Relaxed structures: amorphous Sb50As17Se24S9

A learned potential made each cell by melting and quenching, and DFT then relaxed it at 0 K.

A cell of the glass, with its volume free (As17S9Sb49Se24), relaxed in r2SCAN+rVV10:
99
Lattice="14.3126 0 0 0 14.3126 0 0 0 14.3126" pbc="T T T"
Sb 0.611 11.511 0.169
As 0.98 2.669 0.378
Sb 9.284 7.848 0.394
Sb 13.527 8.957 0.543
Se 3.985 3.313 0.572
Sb 8.679 12.069 0.575
Sb 12.571 2.723 0.738
Sb 12.869 5.702 0.676
Sb 10.364 0.142 1.031
As 11.054 9.824 1.038
Sb 4.521 11.356 1.106
S 1.659 6.277 1.401
As 12.79 13.115 1.39
As 1.628 0.589 1.596
Se 8.783 4.031 1.654
Sb 3.654 7.896 1.832
Se 5.323 0.193 2.051
S 5.73 9.701 2.343
As 13.855 0.534 2.89
Se 11.652 6.309 3.015
As 2.628 11.906 3.033
Sb 3.556 1.89 3.077
Sb 6.687 4.655 3.069
Sb 10.759 3.892 3.351
Sb 13.813 9.222 3.406
Se 10.265 0.503 3.598
As 2.166 9.593 3.627
Sb 12.31 11.657 3.631
Se 0.628 3.528 3.811
Sb 1.158 6.056 3.805
Sb 7.968 7.081 4.244
Se 3.76 5.996 4.266
Se 8.551 11.334 4.327
Sb 7.944 13.893 4.481
Se 7.319 2.848 4.831
Sb 4.48 12.469 4.918
Sb 0.078 13.141 4.941
Se 3.324 0.398 5.425
Sb 6.04 8.996 5.437
Se 10.279 8.8 5.904
Sb 9.505 3.783 6.042
As 2.186 9.329 6.109
Se 12.442 0.043 6.214
Sb 13.721 3.688 6.174
Sb 12.935 7.37 6.249
Sb 3.968 7.302 6.487
Sb 10.016 11.451 6.488
As 7.904 5.822 6.556
S 8.613 14.088 6.809
Se 0.752 5.773 6.995
Sb 5.975 1.419 7.146
As 3.72 11.023 7.081
Se 0.995 2.193 7.539
Sb 13.504 9.934 7.582
Se 4.165 3.257 7.769
Sb 7.449 11.441 7.84
Se 11.592 5.823 7.874
Sb 9.413 7.486 8.01
Se 6.832 8.826 8.02
Sb 13.539 0.562 8.481
As 7.793 2.877 8.521
Sb 1.788 12.281 8.515
S 11.61 2.095 8.897
Se 5.499 13.825 9.019
Sb 5.827 4.618 9.184
Se 11.476 10.147 9.293
Sb 10.401 0.05 9.637
Sb 0.715 8.539 9.587
Sb 3.187 0.253 9.788
S 8.404 11.698 10.129
Sb 9.288 5.184 10.292
Se 3.302 6.367 10.313
Sb 13.236 5.045 10.615
As 2.177 10.646 10.566
Sb 8.02 1.369 10.653
Se 1.595 3.162 10.791
As 11.261 6.66 11.418
Sb 12.909 9.454 11.359
Se 5.197 3.42 11.511
Sb 5.12 7.891 11.469
Sb 6.438 12.009 11.606
Sb 0.07 11.949 11.652
As 7.559 6.606 11.783
Se 11.547 0.081 12.017
Sb 11.845 2.664 12.195
As 9.231 3.243 12.159
Sb 9.138 9.191 12.173
Sb 0.87 1.264 12.445
Sb 2.483 4.979 12.428
S 0.124 6.083 12.488
Sb 3.222 13.897 12.694
S 6.923 10.015 13.006
S 7.616 13.539 13.171
As 10.645 11.183 13.337
Sb 6.452 4.788 13.378
As 10.582 5.809 13.621
S 4.876 6.758 13.661
Sb 5.315 1.321 13.942
Se 2.882 9.604 14.154

A cell of the glass, with its volume free (As17S9Sb51Se24), relaxed in r2SCAN+rVV10:
101
Lattice="14.3315 0 0 0 14.3315 0 0 0 14.3315" pbc="T T T"
Sb 2.46 12 0.247
Se 11.105 6.748 0.446
As 12.416 13.57 0.501
As 7.433 8.715 0.724
As 3.448 6.159 0.791
Se 9.176 12.295 0.969
Sb 14.301 1.041 1.177
Sb 8.557 6.244 1.202
As 4.022 13.948 1.258
Sb 1.243 4.837 1.542
Se 5.651 3.577 1.655
Sb 9.701 9.867 1.667
Sb 1.603 9.079 2.134
Sb 13.132 11.509 2.058
Se 9.872 3.532 2.333
S 0.346 6.982 2.456
Sb 5.438 6.032 2.581
Sb 5.516 12.15 2.588
Se 1.068 12.654 2.633
Sb 12.296 4.367 2.682
Sb 7.556 14.264 2.757
Sb 10.754 0.971 2.887
As 13.182 1.902 3.513
As 3.937 8.991 3.523
Sb 3.039 1.576 3.643
Se 11.648 12.737 3.958
Sb 5.981 1.844 4.315
Sb 1.732 4.065 4.296
Se 7.626 7.708 4.596
Sb 7.859 10.277 4.55
Se 11.474 5.758 4.738
Se 13.801 9.253 4.716
Sb 3.639 11.432 4.71
Sb 4.186 5.294 5.075
As 8.368 13.511 5.268
As 9.796 1.183 5.48
Se 2.39 0.151 5.646
Sb 8.076 3.514 5.565
Sb 2.801 7.735 5.558
Sb 13.617 13.386 5.596
Sb 13.63 6.842 5.756
Sb 10.436 10.423 6.001
As 6.274 14.238 6.335
Sb 5.883 11.072 6.571
As 10.246 7.913 6.897
S 12.627 2.743 6.987
Sb 6.966 6.838 6.989
Sb 13.529 10.766 7.036
Sb 11.7 0.456 7.365
Sb 4.754 8.594 7.455
Sb 5.842 3.189 7.56
S 1.655 10.476 7.569
Se 1.91 3.83 7.788
As 12.432 7.785 8.031
Se 9.656 11.952 7.998
Sb 2.979 1.291 8.09
Sb 7.717 1.14 8.278
Sb 9.784 4.683 8.354
As 8.506 8.463 8.56
Se 0.668 0.429 8.956
Sb 14.102 2.922 8.981
Se 3.8 12.927 9.111
As 12.189 5.579 9.151
S 13.177 12.065 9.425
Se 5.983 4.908 9.551
Sb 3.669 6.251 9.633
Sb 11.233 10.662 9.721
Sb 1.819 10.792 10.012
As 8.751 6.556 10.089
Sb 4.661 10.093 10.3
S 6.813 0.138 10.406
Se 9.704 3.15 10.448
Se 0.965 8.244 10.419
Se 3.9 2.106 10.777
As 11.061 6.893 10.934
Sb 10.221 0.005 11.004
Sb 7.988 11.148 11.318
Se 4.863 7.7 11.419
Sb 4.216 13.846 11.527
Se 12.628 0.953 11.564
Se 2.397 5.262 11.809
Sb 7.228 2.064 11.944
Sb 1.595 2.751 11.987
As 10.516 11.853 12.034
Sb 8.217 8.51 12.469
Sb 13.428 12.692 12.472
S 4.427 11.211 12.599
Sb 10.543 4.865 12.656
Se 1.616 13.789 12.84
Se 13.566 4.359 12.931
S 9.163 0.919 13.035
Sb 0.645 7.877 12.953
S 8.065 5.269 13.34
Sb 10.931 9.044 13.438
Sb 4.588 4.322 13.521
Se 14.084 10.277 13.71
Sb 12.253 2.371 13.826
Sb 6.822 11.697 13.895
Sb 6.165 0.178 14.126
S 2.853 2.68 14.161
As 3.01 8.379 14.247

A cell of the glass, with its volume free (As17S9Sb49Se24), relaxed in r2SCAN+rVV10:
99
Lattice="14.305 0 0 0 14.305 0 0 0 14.305" pbc="T T T"
Se 1.516 0.141 0.148
Sb 5.923 10.412 0.126
S 4.232 2.283 0.281
Sb 2.189 3.678 0.282
As 2.004 6.427 0.339
Sb 10.436 13.906 0.32
Se 6.635 12.865 0.921
Se 2.411 10.697 0.983
S 12.611 13.707 1.314
Sb 10.954 6.687 1.714
As 6.62 5.202 1.985
Sb 10.264 3.868 2.18
Se 10.672 10.298 2.235
Sb 14.229 9.169 2.456
As 9.238 0.457 2.598
Sb 5.898 2.239 2.697
Sb 4.907 7.106 2.718
Se 5.82 9.667 2.803
As 8.093 12.555 2.897
Sb 8.926 8.435 2.952
Sb 14.134 4.853 3.214
Sb 3.641 3.942 3.357
Sb 3.261 10.854 3.42
Sb 4.524 14.024 3.386
As 12.817 7.177 3.529
Se 2.06 8.501 3.818
As 13.017 1.459 3.933
Sb 8.384 5.097 3.994
Se 0.856 12.608 4.079
S 2.053 2.27 4.196
As 11.952 3.687 4.252
Sb 11.111 13.934 4.313
Sb 13.173 10.88 4.676
As 6.763 13.591 4.72
Sb 7.029 2.907 5.346
Sb 10.205 9.08 5.517
S 0.414 4.892 5.639
Se 9.252 11.475 5.703
Sb 3.448 0.935 5.753
As 4.844 4.392 5.795
Sb 5.961 6.791 5.866
Sb 6.575 11.203 5.889
Sb 14.13 7.303 6.08
S 9.967 0.836 6.174
Se 13.682 1.376 6.249
Sb 1.482 13.269 6.532
S 14.052 10.02 6.729
Se 3.64 11.713 6.688
S 11.758 6.821 6.76
Se 9.336 4.25 7.47
Se 4.347 7.992 7.495
Sb 2.678 5.295 7.67
Se 8.678 8.348 7.66
Sb 11.672 0.848 7.906
Sb 6.905 0.257 8.141
Se 1.726 2.859 8.142
Se 11.905 12.57 8.179
Sb 11.745 4.858 8.268
As 7.076 11.883 8.363
Sb 7.603 5.946 8.465
Se 0.543 6.793 8.643
Sb 11.202 8.799 8.926
Sb 1.6 9.165 9.158
Sb 4.522 11.719 9.251
As 4.544 0.122 9.442
Se 6.475 3.384 9.725
Sb 4.359 6.31 9.815
Sb 13.926 12.408 9.885
Se 8.7 0.288 10.074
As 11.336 6.498 10.395
As 13.587 9.757 10.425
Sb 1.479 1.933 10.529
Sb 8.818 2.999 10.745
Se 9.93 10.217 10.821
S 13.581 3.039 10.948
As 8.99 6.17 10.904
As 2.977 8.166 11.206
Sb 7.855 8.696 11.25
Sb 2.828 4.166 11.697
Se 6.195 11.418 11.729
As 5.007 0.26 11.803
Se 12.607 13.413 11.878
S 1.945 11.852 11.996
Sb 0.952 6.656 12.172
Sb 5.312 2.845 12.292
Sb 7.462 13.598 12.331
Se 5.93 6.115 12.727
Sb 14.028 9.143 13.072
Se 10.762 1.919 13.347
Sb 11.488 7.758 13.291
Sb 13.397 2.56 13.376
Sb 7.969 2.666 13.515
Sb 3.35 12.767 13.731
Sb 14.164 12.52 13.809
Sb 10.313 10.332 13.881
As 8.097 8.849 13.981
Sb 8.137 5.581 14.056
Se 13.219 4.952 14.208
Sb 4.301 7.619 14.196

A cell of the glass, with its volume free (As17S9Sb51Se24), relaxed in r2SCAN+rVV10:
101
Lattice="14.3673 0 0 0 14.3673 0 0 0 14.3673" pbc="T T T"
Sb 0.785 12.022 0.072
Sb 8.99 13.848 0.11
Se 0.175 8.094 0.16
Sb 13.36 14.332 0.276
S 8.597 7.7 0.579
Se 12.146 5.379 0.739
As 5.487 1.887 0.872
Se 0.582 1.902 0.955
Sb 9.125 10.007 1.345
As 3.913 0.048 1.47
Sb 2.314 7.864 1.613
Sb 5.963 5.626 1.829
Se 9.136 3.457 1.952
Sb 5.308 12.171 2.051
Sb 12.663 10.369 2.194
Se 1.541 5.362 2.349
Se 1.879 12.118 2.463
Sb 5.432 8.334 2.849
Sb 13.69 3.225 2.907
As 11.081 12.423 2.937
Se 7.546 13.284 2.875
As 13.098 13.837 2.916
Sb 9.757 5.743 3.075
Se 11.839 1.417 3.489
Sb 13.159 6.971 3.625
S 11.382 8.788 3.577
Sb 1.131 9.755 3.722
Sb 4.746 3.926 3.865
Se 7.567 9.239 3.917
Sb 3.831 1.077 3.974
Sb 6.726 1.191 4.087
Sb 4.224 12.247 4.716
S 0.849 2.683 4.777
Sb 2.174 4.824 4.843
Se 7.838 5.357 4.833
Se 11.645 5.239 4.877
Sb 4.139 7.697 5.329
Sb 10.894 11.69 5.502
Sb 0.449 13.697 5.462
Se 0.273 7.668 5.587
As 2.969 10.098 5.65
As 13.576 11.309 5.637
As 9.318 0.766 5.951
Sb 8.409 7.604 6.023
Sb 6.608 11.964 6.332
As 6.943 0.288 6.623
Sb 12.826 1.144 6.633
As 5.707 4.103 7.056
As 5.99 8.119 7.187
As 10.881 13.74 7.211
Se 3.454 3.153 7.314
Sb 9.427 3.077 7.379
Sb 4.056 0.539 7.748
S 10.738 9.477 7.91
As 14.223 11.079 7.972
Se 4.669 11.863 8.188
Se 13.861 4.441 8.267
Sb 1.391 13.692 8.291
Se 8.931 6.138 8.374
Sb 2.407 5.991 8.521
As 5.198 6.122 8.469
Sb 14.105 8.52 8.65
As 7.008 3.03 8.916
S 2.234 8.456 8.928
S 13.792 0.664 8.951
S 10.806 2.223 9.211
Sb 8.246 11.57 9.349
Sb 11.97 11.21 9.393
Sb 10.632 7.676 9.533
Sb 0.877 2.964 9.962
Sb 8.429 0.036 10.088
Sb 11.907 4.376 10.065
Sb 4.831 1.795 10.232
Sb 6.886 5.35 10.471
Sb 5.718 11.413 10.602
Sb 2.231 11.676 10.731
Se 2.284 5.17 10.947
Sb 5.263 8.537 10.942
Se 8.894 8.451 11.379
Sb 13.394 9.427 11.374
Se 14.07 12.112 11.362
S 13.06 6.581 11.61
As 6.257 0.015 11.662
Sb 2.45 8.901 11.72
Se 13.325 2.967 11.794
Sb 9.67 11.163 11.843
Se 10.228 14.01 12.01
Se 2.582 1.074 12.102
S 9.496 5.064 12.578
As 5.747 4.319 12.749
Sb 3.198 13.024 13.144
Sb 10.48 7.281 13.339
Sb 7.438 1.685 13.401
Sb 14.305 5.64 13.435
As 5.588 8.645 13.649
Sb 3.572 3.014 13.727
Sb 7.478 11.489 13.752
Sb 4.274 6.281 13.937
Sb 10.584 3.48 14.144
Se 3.536 9.92 14.075
Se 11.377 10.304 14.253

A cell of the glass, with its volume free (As17S9Sb49Se24), relaxed in r2SCAN+rVV10:
99
Lattice="14.339 0 0 0 14.339 0 0 0 14.339" pbc="T T T"
Sb 4.832 2.336 0.334
Se 7.808 2.866 0.315
Se 10.06 6.343 0.422
S 13.705 7.763 0.417
Se 1.924 12.771 0.69
Sb 14.203 0.833 0.8
Sb 8.41 11.354 0.751
S 2.28 2.738 0.935
As 12.353 13.223 0.915
Sb 4.479 7.289 1.184
Sb 7.256 5.152 1.308
Sb 11.804 2.499 1.439
Se 5.297 0.145 1.691
As 13.495 11.297 1.926
Sb 1.104 8.69 1.975
Se 7.97 8.71 1.98
Sb 4.897 10.648 2.026
S 2.354 6.496 2.171
Sb 11.473 9.516 2.315
Sb 10.34 0.175 2.554
S 5.241 4.369 2.806
As 13.165 3.729 3.349
As 0.46 0.201 3.409
Se 8.78 5.003 3.404
As 2.737 11.321 3.519
Sb 8.504 2.461 3.608
S 10.232 11.124 3.758
Se 6.734 12.023 3.85
As 13.122 12.761 3.865
Se 13.885 8.322 4.056
Sb 5.664 2.52 4.341
Sb 8.124 9.789 4.286
Se 5.043 8.569 4.437
As 3.49 13.516 4.425
As 13.563 1.84 4.852
Sb 1.107 5.741 4.928
As 11.448 0.623 5.016
Sb 11.543 5.019 5.031
As 3.569 10.116 5.523
Se 2.571 3.674 5.879
Sb 0.011 11.647 5.929
Sb 10.062 2.689 6.009
Sb 5.21 12.175 6.029
Sb 1.708 13.933 6.412
Se 6.311 3.527 6.647
Sb 4.99 6.958 6.684
S 8.271 13.944 6.725
As 13.514 5.36 6.838
As 2.305 7.241 6.821
Sb 12.697 7.913 6.818
Se 10.103 10.15 7.465
Sb 12.174 12.711 7.586
Sb 5.713 1.174 7.74
Sb 2.244 4.891 8.145
Se 2.738 12.233 8.102
Sb 7.707 11.954 8.169
Se 13.447 0.62 8.341
Sb 9.579 0.871 8.481
As 4.866 9.003 8.492
Sb 0.388 9.224 8.466
Se 3.434 1.893 8.993
Sb 8.324 6.291 8.968
As 4.738 5.328 9.151
Sb 11.168 7.243 9.214
As 7.392 2.036 9.613
S 5.77 12.982 9.582
Se 10.706 3.57 9.723
Sb 13.269 3.711 9.737
Sb 7.254 8.896 9.793
As 10.521 9.785 9.781
Sb 12.944 11.022 9.871
Se 9.302 12.897 10.112
Sb 2.887 13.575 10.359
Sb 4.061 7.477 10.551
Sb 14.3 14.013 10.617
Sb 0.745 7.518 10.817
Sb 4.333 3.315 11.066
As 12.782 6.058 11.06
Sb 7.1 14.204 11.254
Se 2.672 11.076 11.482
S 1.96 3.819 11.59
Sb 7.78 5.398 11.619
Sb 13.93 2.098 12.139
Sb 9.533 3.137 12.143
S 11.612 1.126 12.427
Se 4.43 0.815 12.517
Sb 9.51 7.524 12.495
Sb 6.726 8.435 12.707
Sb 13.621 9.159 12.746
Sb 11.238 12.979 12.821
Se 7.065 11.031 12.862
Sb 0.701 11.778 12.925
Se 4.325 5.54 13.48
Sb 11.613 4.562 13.62
Se 9.069 13.805 13.947
Sb 1.865 4.743 13.966
Se 10.572 10.279 14.132
Se 3.45 9.265 14.282
Sb 4.49 12.716 14.27

A cell of the glass, with its volume free (As17S9Sb51Se24), relaxed in r2SCAN+rVV10:
101
Lattice="14.3113 0 0 0 14.3113 0 0 0 14.3113" pbc="T T T"
S 13.81 5.512 0.22
As 1.624 11.845 0.197
Se 12.94 0.084 0.471
Sb 2.145 4.271 0.537
Sb 11.284 7.368 0.891
Sb 9.123 10.737 1.008
Sb 4.812 3.344 1.248
As 6.465 11.268 1.193
Sb 3.687 9.618 1.494
Se 12.414 10.895 1.701
Se 3.745 0.968 1.78
Se 8.878 7.889 1.751
As 1.222 8.36 1.866
Sb 1.306 1.934 2.162
Sb 9.473 1.384 2.416
Se 4.807 7.489 2.373
Se 12.738 2.86 2.535
As 8.649 3.943 2.484
Se 6.961 0.836 2.699
Sb 11.153 4.918 2.809
Sb 12.324 13.279 2.798
Sb 2.278 6.12 2.885
Sb 13 8.409 3.247
Sb 6.694 12.64 3.505
Se 3.606 10.964 3.771
S 14.082 5.984 3.867
S 9.106 12.301 3.937
Sb 0.675 13.404 4.051
S 1.789 3.024 4.306
Sb 8.617 7.27 4.517
As 7.015 9.412 4.681
Sb 5.32 5.056 4.811
Se 10.204 1.519 4.931
Sb 13.778 3.66 4.931
Se 10.76 8.684 4.893
As 0.201 10.896 4.98
S 11.183 5.157 5.287
Sb 3.327 8.925 5.386
Sb 4.908 2.197 5.478
Se 13.9 0.577 5.953
Sb 9.215 3.744 5.989
Sb 8.887 10.866 5.958
As 12.325 11.422 5.965
Se 3.243 5.718 6.295
Sb 3.426 13.119 6.419
As 5.682 8.967 6.701
S 7.264 12.752 6.698
Sb 13.985 7.896 7.078
Sb 1.834 10.768 7.134
Se 8.674 6.611 7.223
Sb 6.091 6.278 7.401
As 12.02 9.6 7.647
Sb 9.151 0.419 7.656
Sb 6.627 2.485 7.717
Sb 3.538 3.469 7.708
Sb 13.385 13.017 7.739
Se 0.822 3.954 7.763
Se 10.578 2.826 8.082
Sb 5.511 12.128 8.287
Se 2.862 0.414 8.422
Sb 12.46 5.832 8.485
Sb 0.548 1.752 9.041
Se 11.226 13.488 9.054
Se 7.994 10.226 9.344
Sb 10.345 7.573 9.518
As 0.845 8.5 9.456
Sb 5.798 0.481 9.632
Sb 4.11 8.692 9.943
Sb 13.293 10.363 9.948
S 8.28 0.217 10.032
Sb 8.905 3.064 10.333
Sb 6.908 8.065 10.369
Sb 3.347 5.907 10.505
As 13.803 6.74 10.692
Sb 2.222 12.361 10.8
Se 2.326 2.477 10.879
Se 12.987 3.151 10.937
Se 9.614 5.554 11.161
As 5.773 4.965 11.286
As 12.123 8.422 11.448
Se 14.287 13.669 11.364
Sb 8.956 11.545 11.463
Sb 11.063 1.623 11.77
S 6.565 12.035 11.869
As 3.86 9.448 12.527
As 1.571 10.356 12.478
Sb 12.126 5.123 12.582
Sb 5.203 2.757 12.716
Sb 1.081 1.322 12.851
As 6.824 8.8 12.91
As 9.241 9.325 13.009
Se 7.787 2.538 13.11
Sb 3.058 6.878 13.214
Sb 3.204 13.652 13.271
Sb 13.383 12.103 13.646
Sb 6.122 6.273 13.654
Sb 0.257 7.742 13.733
S 11.059 3.135 13.784
Sb 6.766 13.415 13.939
Se 9.375 13.257 14.037
Sb 8.753 4.779 14.23
